Relaxed structures: amorphous Ta42Te58 oxide

A learned potential made each cell by melting and quenching, and DFT then relaxed it at 0 K.

A cell of the glass, with its volume free (O71Ta14Te18), relaxed in r2SCAN+rVV10:
103
Lattice="11.4591 0 0 0 11.4591 0 0 0 11.4591" pbc="T T T"
O 5.258 4.983 0.107
O 11.156 6.938 0.186
O 6.721 9.026 0.458
O 0.428 2.404 0.553
O 9.994 4.358 0.815
Te 0.041 10.493 0.888
O 1.656 0.018 1.026
O 2.765 3.951 0.982
O 3.32 6.653 1.001
Ta 3.587 11.085 1.043
O 3.256 9.256 1.07
O 5.596 11.349 1.213
O 8.444 6.649 1.333
O 9.521 8.837 1.323
Ta 10.175 2.538 1.393
Ta 4.264 5.047 1.719
O 10.586 0.364 1.88
Ta 10.46 7.008 1.926
O 7.627 4.112 2.405
O 5.762 6.069 2.462
O 4.94 3.405 2.592
O 0.65 5.993 2.617
Te 6.67 2.509 2.794
O 0.092 8.396 2.825
O 8.913 1.846 2.881
O 3.591 11.296 2.91
Ta 7.624 5.976 3.005
O 11.228 2.571 3.194
Te 1.771 7.4 3.184
Te 1.683 1.983 3.549
O 3.312 5.498 3.511
O 9.568 6.178 3.47
Te 6.983 9.965 3.653
O 7.181 7.778 3.91
Ta 10.218 0.887 4.02
O 5.998 0.126 4.078
O 10.066 10.466 4.157
O 5.216 9.233 4.282
O 0.664 0.776 4.586
O 6.704 2.773 4.64
O 1.64 3.567 4.596
O 7.344 5.393 4.846
Ta 4.122 11.285 4.774
O 3.263 1.49 4.903
Te 3.483 4.192 5.009
O 1.49 7.385 5.041
Te 5.47 7.431 5.1
O 7.854 9.998 5.305
O 2.738 10.128 5.28
O 9.445 1.24 5.636
Te 9.821 9.131 5.564
Te 10.687 5.265 5.918
O 0.246 9.464 6.047
O 9.425 3.892 6.182
Ta 7.001 4.012 6.152
O 2.7 5.389 6.184
O 3.916 7.991 6.277
O 5.236 4.339 6.482
Ta 1.942 8.7 6.498
O 5.03 11.008 6.543
O 6.322 8.084 6.663
O 9.76 6.601 6.866
O 11.354 2.008 7.289
O 7.518 2.508 7.254
O 2.444 2.98 7.328
O 9.449 9.652 7.343
Ta 9.373 2.098 7.456
O 0.262 4.823 7.479
Ta 4.947 9.421 7.503
O 7.467 5.255 7.642
Te 1.419 1.037 7.706
O 1.32 7.578 7.884
O 3.104 9.587 7.939
Te 2.117 4.681 8.029
O 0.345 10.986 8.263
Te 8.229 6.758 8.405
O 9.224 0.572 8.522
O 9.678 3.236 8.978
O 5.961 9.649 9.002
Ta 10.146 10.418 9.037
O 1.708 1.48 9.538
O 10.824 8.565 9.528
Te 4.198 1.434 9.603
Te 5.482 5.113 9.693
O 9.334 5.816 9.668
O 6.638 6.675 9.689
Te 0.503 7.117 9.739
O 3.745 3.294 9.836
O 3.901 6.337 9.75
O 1.204 4.157 9.885
O 5.957 1.452 10.217
O 8.702 9.905 10.265
O 7.244 4.106 10.384
Ta 9.024 4.025 10.524
O 1.905 8.175 10.567
O 4.393 10.704 10.615
O 10.974 11.189 10.708
Te 6.324 10.905 10.908
Ta 1.969 2.939 11.049
Te 3.74 7.87 11.065
Te 8.364 8.291 11.331
O 3.43 1.423 11.411
O 9.029 2.187 11.424

A cell of the glass, with its volume free (O66Ta12Te18), relaxed in r2SCAN+rVV10:
96
Lattice="11.3084 0 0 0 11.3084 0 0 0 11.3084" pbc="T T T"
O 8.252 7.633 0.008
O 9.598 10.505 0.087
Te 5.799 0.596 0.423
O 3.897 3.708 0.48
O 11.179 8.618 0.576
Te 7.415 6.038 0.76
O 3.937 0.78 0.909
O 3.234 9.276 1.017
O 3.25 6.624 1.304
O 6.019 7.303 1.337
Ta 1.433 7.69 1.299
O 1.659 2.354 1.44
Te 11.015 10.725 1.385
O 7.439 3.686 1.595
Ta 9.178 2.681 1.718
O 5.843 10.458 1.736
O 10.286 1.13 1.89
O 0.568 6.184 1.966
Ta 3.405 2.53 2.209
O 5.386 2.214 2.36
O 10.139 4.165 2.382
Te 4.069 10.181 2.434
O 9.524 9.716 2.462
O 5.527 5.01 2.553
Ta 4.643 6.623 2.552
O 1.662 8.528 2.943
O 8.227 2.114 3.238
Te 6.596 3.424 3.308
O 4.831 8.527 3.338
O 3.302 3.976 3.37
O 2.981 1.271 3.534
Ta 10.944 5.418 3.609
O 9.898 7.072 3.752
O 7.783 5.194 3.852
O 3.608 6.369 4.125
Ta 9.391 8.908 4.059
O 0.911 4.121 4.182
O 7.554 8.394 4.177
O 2.118 10.466 4.722
O 1.023 6.446 4.782
O 11.219 9.12 4.799
O 5.649 10.71 4.799
Ta 2.518 4.958 4.877
Te 1.66 8.406 5.036
Ta 5.966 8.999 5.103
O 9.221 10.627 5.117
Te 10.815 0.397 5.273
O 9.988 4.883 5.329
Te 3.221 0.525 5.42
Te 7.989 5.768 5.595
O 5.942 6.067 5.677
O 9.97 1.949 5.956
O 1.708 1.431 6.102
O 3.07 3.611 6.052
O 4.448 8.266 6.058
O 7.916 4.088 6.504
O 3.072 6.041 6.616
O 6.981 8.87 6.761
Ta 9.896 3.648 6.92
O 11.045 11.061 7.04
Te 4.738 6.682 7.088
O 0.956 8.467 7.076
O 3.121 10.573 7.131
O 0.489 3.705 7.27
Ta 2.146 2.804 7.641
O 4.096 1.828 7.665
O 5.76 10.938 7.846
Te 7.656 10.376 7.884
Te 5.818 2.569 8.016
O 9.788 5.261 8.113
O 5.34 4.378 8.196
Te 0.836 9.948 8.184
O 9.295 2.738 8.532
O 1.39 1.44 8.712
Te 4.08 10.834 8.804
O 3.874 8.891 8.938
O 10.458 9.605 8.968
O 2.886 3.737 9.139
O 7.767 0.639 9.246
O 7.927 9.192 9.326
O 3.819 6.134 9.74
Te 9.517 1.318 9.781
O 10.446 7.191 9.798
O 5.448 2.506 9.891
Te 10.516 5.31 9.855
Ta 4.511 4.37 10.191
O 5.42 10.594 10.445
Ta 9.522 8.739 10.466
Te 3.949 7.846 10.622
O 11.115 2.71 10.735
O 2.06 7.815 10.68
Te 1.512 1.9 10.831
O 6.163 5.337 10.797
O 9.011 4.983 10.889
O 0.777 0.144 11.123
O 8.599 2.086 11.235

A cell of the glass, with its volume free (O71Ta14Te18), relaxed in r2SCAN+rVV10:
103
Lattice="11.624 0 0 0 11.624 0 0 0 11.624" pbc="T T T"
Te 2.431 10.496 0.011
O 4.41 6.732 0.246
O 0.199 5.671 0.312
O 4.763 3.961 0.442
O 7.084 5.446 0.653
O 0.217 10.985 0.755
Te 7.179 0.168 0.928
O 10.627 1.501 0.978
Te 11.407 3.981 1.037
O 10.741 8.247 1.176
O 9.454 10.731 1.192
Te 2.832 6.644 1.279
O 3.29 10.937 1.616
O 5.494 1.039 1.673
Ta 5.594 5.05 1.871
O 3.019 8.387 1.905
O 1.515 3.872 2.133
Ta 10.695 0.004 2.488
O 5.764 9.312 2.455
O 3.767 5.643 2.555
O 8.438 8.259 2.719
O 10.126 5.927 2.837
O 6.132 3.663 2.861
O 6.308 6.546 2.894
Ta 10.294 7.69 2.973
O 9.376 1.457 3.135
Ta 3.919 9.735 3.089
O 0.026 9.977 3.084
O 0.599 1.027 3.207
O 3.334 2.03 3.221
Te 9.421 3.332 3.407
Te 5.219 1.41 3.535
Ta 1.569 2.624 3.536
O 0.628 7.615 3.655
Te 6.767 8.182 3.652
O 6.972 0.041 3.793
O 11.172 3.367 4.031
O 9.666 10.856 3.982
O 4.445 11.35 3.97
O 2.4 9.864 4.255
O 4.391 8.243 4.375
Te 0.716 9.199 4.722
O 10.15 8.303 4.911
O 8.535 3.094 5.062
Te 8.316 11.572 5.077
O 1.832 3.439 5.217
Te 1.555 5.514 5.38
O 3.421 5.504 5.573
O 7.955 9.792 5.689
O 5.962 6.864 5.874
O 1.982 7.447 6.039
Ta 4.035 7.367 6.071
O 8.587 6.911 6.376
Ta 9.375 8.734 6.655
O 7.133 4.599 6.923
O 6.959 1.652 7.036
Ta 8.276 3.044 6.967
O 3.96 9.015 7.008
O 10.08 10.531 7.049
O 9.692 1.673 7.129
Te 2.2 1.333 7.232
O 0.89 5.225 7.18
Te 7.055 6.422 7.361
O 9.848 4.268 7.456
O 11.009 8.205 7.633
O 0.563 0.507 7.688
O 4.424 6.586 7.899
O 3.438 0.127 7.996
O 8.148 8.746 8.197
Ta 10.294 0.341 8.292
Te 11.462 4.124 8.368
O 2.199 2.64 8.517
O 1.729 9.766 8.538
Te 0.943 8.067 8.713
Ta 3.832 9.978 8.675
O 5.758 10.192 8.676
O 7.949 2.791 8.987
O 8.369 11.603 8.964
Te 6.847 1.215 9.087
O 11.138 5.792 9.322
O 10.737 1.847 9.574
O 5.099 2.768 9.606
O 5.937 5.278 9.724
O 3.521 8.263 9.676
Ta 7.158 9.354 9.731
O 8.43 5.668 9.787
Ta 4.527 6.605 9.79
O 3.246 5.116 10.031
O 6.172 7.859 10.054
O 10.831 11.091 10.103
O 0.058 8.471 10.355
O 3.921 10.744 10.513
Te 3.662 3.292 10.615
Te 7.291 4.382 10.69
O 8.872 9.116 10.719
Te 10.056 6.143 10.879
O 1.915 0.636 11.052
Ta 0.024 1.103 11.094
O 7.372 1.448 11.204
O 0.676 3.019 11.304
O 6.62 10.509 11.289
O 9.744 4.329 11.406
Ta 10.463 9.648 11.522

A cell of the glass, with its volume free (O66Ta12Te18), relaxed in r2SCAN+rVV10:
96
Lattice="11.4325 0 0 0 11.4325 0 0 0 11.4325" pbc="T T T"
Ta 9.395 0.783 0.094
Ta 9.513 9.066 0.087
O 8.092 10.534 0.095
O 10.909 1.804 0.224
O 5.966 6.034 0.177
Ta 1.409 2.053 0.421
Te 2.226 8.652 0.668
O 8.208 2.226 0.78
O 7.959 7.914 0.754
O 5.645 10.146 0.933
O 0.742 3.872 0.957
O 10.634 6.048 0.968
O 4.604 4.147 1.388
O 1.509 7.235 1.705
O 10.475 8.714 1.7
O 1.197 0.691 1.897
O 7.432 4.547 1.911
O 3.341 9.199 2.089
O 3.87 0.432 2.197
O 9.532 0.483 2.164
O 2.506 2.747 2.185
Te 3.151 4.952 2.298
Te 8.096 2.953 2.518
O 4.29 6.561 2.548
Ta 11.141 7.122 2.589
Ta 4.899 10.227 2.64
O 9.937 3.57 2.851
Te 6.112 6.865 2.948
Te 10.627 10.854 3.217
Te 2.549 1.182 3.276
O 9.536 6.456 3.438
O 5.83 8.676 3.434
O 6.112 0.001 3.709
O 0.501 5.606 3.792
O 9.016 9.983 3.834
O 3.615 4.477 4.033
O 0.245 8.178 4.086
Ta 10.046 4.803 4.336
O 3.794 10.351 4.488
O 4.21 1.887 4.552
O 6.12 6.299 4.747
O 2.776 7.769 4.678
O 10.718 0.51 4.778
O 8.315 4.393 4.771
Te 6.245 4.244 5.157
Te 5.513 0.735 5.359
Ta 1.163 6.906 5.356
Te 8.367 9.324 5.527
O 6.724 2.148 5.654
O 10.842 3.708 5.737
Ta 2.795 9.336 5.736
Te 2.908 3.752 5.906
O 1.434 10.682 5.924
O 10.689 6.376 6.04
O 2.221 5.503 6.152
O 7.469 10.806 6.229
O 4.662 4.213 6.367
O 10.064 9.679 6.369
Ta 11.162 11.352 6.623
O 1.339 8.16 6.729
O 6.994 4.803 6.79
O 0.488 1.716 7.036
O 8.378 7.538 7.206
O 3.912 9.245 7.243
O 9.521 0.689 7.369
Te 10.836 3.207 7.565
Te 10.143 7.059 7.804
O 2.965 3.284 7.884
O 5.423 7.015 7.94
O 0.687 4.464 8.021
Ta 7.045 6.175 8.123
Te 7.832 0.58 8.202
O 9.298 5.516 8.428
O 0.398 10.849 8.44
Te 3.831 8.063 8.905
O 7.698 10.29 8.953
Te 2.119 11.33 9.036
Ta 2.236 4.012 9.455
O 6.805 4.883 9.512
O 2.548 9.578 9.544
O 7.459 7.381 9.697
O 5.193 9.077 9.657
O 8.791 1.225 9.764
O 0.775 2.829 9.938
O 3.927 5.038 9.989
O 5.775 0.469 10.09
O 10.055 7.946 10.226
O 1.214 5.532 10.341
Ta 6.364 10.309 10.531
O 1.755 0.368 10.792
O 2.947 2.854 10.886
Te 5.337 4.273 10.98
Te 11.099 4.745 11.132
O 3.432 7.657 11.118
Te 7.839 6.296 11.176
O 10.538 10.647 11.237

A cell of the glass, with its volume free (O71Ta14Te18), relaxed in r2SCAN+rVV10:
103
Lattice="11.6842 0 0 0 11.6842 0 0 0 11.6842" pbc="T T T"
O 10.655 2.978 0.046
O 8.25 4.24 0.092
Te 11.608 7.603 0.217
O 3 9.268 0.189
O 10.917 0.12 0.411
Te 3.184 0.72 0.388
O 6.046 11.378 0.793
O 11.54 9.344 0.91
O 8.515 10.481 0.869
O 1.617 1.598 0.966
Te 8.337 6.766 1.049
Ta 6.138 1.482 1.425
O 1.479 7.215 1.438
O 6.114 3.48 1.549
O 10.436 6.789 1.517
Ta 6.817 9.688 1.497
O 6.355 6.162 1.6
Te 3.259 8.119 1.591
O 4.264 1.448 1.899
O 8.033 8.24 2.155
O 5.073 9.188 2.327
O 8.687 5.607 2.617
O 7.142 1.26 2.93
Te 2.106 5.01 3.007
O 4.194 4.984 3.031
O 0.047 4.941 3.105
O 2.709 9.329 3.109
Te 6.082 5.161 3.189
O 9.691 0.386 3.251
O 7.014 10.47 3.369
Te 11.463 0.81 3.601
Te 10.285 6.027 3.647
O 2.217 6.695 3.861
Te 4.23 10.236 3.934
O 6.02 6.643 4.437
Ta 8.066 11.667 4.352
O 11.257 2.372 4.628
O 2.132 3.925 4.559
O 9.33 9.975 4.635
Te 5.076 2.301 4.737
O 9.585 4.655 4.745
O 0.342 8.492 4.857
O 8.495 1.855 5.002
O 0.024 11.263 4.997
O 4.704 8.924 5.173
O 2.888 10.937 5.268
O 6.108 0.792 5.351
Te 2.106 7.652 5.548
O 5.773 3.72 5.708
Ta 10.795 9.669 5.653
O 3.63 1.928 5.821
Ta 9.616 3.05 5.863
O 0.885 6.159 6.055
O 3.681 6.535 6.112
Ta 1.271 3.336 6.21
Ta 5.46 7.321 6.155
O 7.838 11.16 6.243
O 1.297 1.52 6.532
O 7.182 8.276 6.506
O 11.287 3.954 6.715
O 10.351 7.914 6.801
Ta 2.85 0.308 6.869
O 8.293 3.813 7.031
O 10.145 1.638 7.062
O 6.121 5.797 7.186
O 10.463 10.564 7.32
Ta 6.453 0.326 7.356
O 4.623 11.409 7.386
Ta 6.506 3.977 7.647
Te 11.55 6.717 7.627
O 5.94 2.125 7.728
O 2.228 3.929 7.687
O 1.287 7.897 7.908
O 1.704 10.815 7.896
O 4.827 8.064 7.969
Te 8.023 8.993 8.011
Ta 9.783 0.328 8.369
O 6.654 10.256 8.431
O 7.987 0.858 8.471
O 3.114 1.509 8.454
O 4.674 4.238 8.787
Te 3.723 5.946 8.904
O 7.164 7.892 9.334
Ta 2.874 3.048 9.438
O 7.268 4.114 9.429
O 10.913 1.168 9.615
Te 1.742 10.068 9.661
Te 5.419 8.622 9.799
O 9.249 10.695 9.805
O 11.651 9.739 9.927
O 1.21 2.786 10.14
O 2.743 5.002 10.197
Te 9.531 3.837 10.322
O 10.274 5.479 10.275
O 4.791 6.813 10.285
O 1.689 0.1 10.552
O 3.774 2.2 11.018
Ta 0.122 1.546 11.263
O 6.676 2.077 11.261
Te 6.39 3.965 11.297
O 9.702 8.264 11.253
Ta 9.991 10.172 11.469
O 6.344 8.646 11.666

A cell of the glass, with its volume free (O66Ta12Te18), relaxed in r2SCAN+rVV10:
96
Lattice="11.5408 0 0 0 11.5408 0 0 0 11.5408" pbc="T T T"
O 1.338 3.044 0.043
O 2.162 5.599 0.066
O 4.579 8.363 0.214
Te 7.419 1.055 0.266
Te 5.951 4.37 0.786
O 11.1 11.531 0.959
O 2.74 0.806 1.167
O 4.437 10.659 1.245
Te 8.121 7.881 1.345
O 4.46 3.494 1.466
O 7.579 6.144 1.547
O 6.542 8.941 1.731
O 10.816 3.164 2.017
O 3.75 7.011 2.177
Ta 4.544 8.754 2.235
O 2.56 9.396 2.219
Te 9.186 4.05 2.369
O 6.644 3.934 2.49
O 1.641 4.542 2.475
O 8.694 11.263 2.605
Te 10.447 0.045 2.805
Ta 3.845 0.375 2.757
Te 1.203 2.72 2.761
O 5.419 1.351 2.851
O 0.906 7.16 2.936
O 11.174 9.81 3.051
O 3.151 2.304 3.307
O 9.936 5.511 3.289
Ta 2.58 5.973 3.395
Ta 1.282 8.888 3.462
Ta 5.018 3.217 3.58
O 8.462 8.02 3.56
O 4.621 10.307 3.643
O 4.118 4.863 3.762
O 8.846 2.927 3.856
O 5.449 8.017 3.897
O 2.216 11.53 3.98
O 2.807 7.877 4.415
O 0.505 3.063 4.495
Te 9.607 7.027 4.627
O 6.419 3.787 4.868
Te 6.019 9.391 5.036
O 2.01 5.503 5.099
O 4.656 2.161 5.327
O 8.266 5.778 5.305
O 1.212 9.488 5.359
Ta 8.017 3.049 5.626
O 0.009 0.611 5.677
Te 1.762 11.501 5.846
O 7.476 1.382 6.179
O 2.158 1.917 6.245
O 6.741 7.999 6.211
O 4.506 9.514 6.249
O 9.855 2.963 6.332
O 9.43 8.237 6.331
Ta 0.123 2.584 6.37
Ta 2.684 8.271 6.367
Te 6.781 5.824 6.571
O 3.793 6.851 6.789
O 1.262 7.201 6.933
Ta 3.975 2.347 7.036
O 3.765 4.238 6.956
Ta 2.275 5.439 7.029
O 0.837 4.207 7.055
O 7.611 4.171 7.162
O 3.83 0.425 7.512
Te 8.256 8.474 7.789
O 6.286 11.006 7.834
O 2.715 9.447 7.933
O 7.792 6.609 8.033
O 5.659 2.267 8.082
Te 7.11 1.105 8.245
O 0.213 1.83 8.207
Ta 4.368 10.349 8.257
O 2.895 2.646 8.885
O 2.354 5.791 8.952
O 9.629 8.397 9.108
O 5.373 8.829 9.164
Te 0.021 8.139 9.584
Ta 1.31 2.332 9.689
O 0.22 4.072 9.67
O 3.954 10.966 10.055
O 6.541 0.707 10.175
O 1.492 0.523 10.368
Te 3.178 6.661 10.407
O 2.075 8.142 10.443
O 11.187 6.631 10.597
Te 10.21 11.202 10.824
Te 6.029 9.294 10.922
O 7.24 7.844 11.001
O 11.225 9.415 10.973
O 9.16 1.496 11.236
O 8.543 10.523 11.318
Te 0.392 4.775 11.409
O 7 2.99 11.492
Te 2.617 10.885 11.467
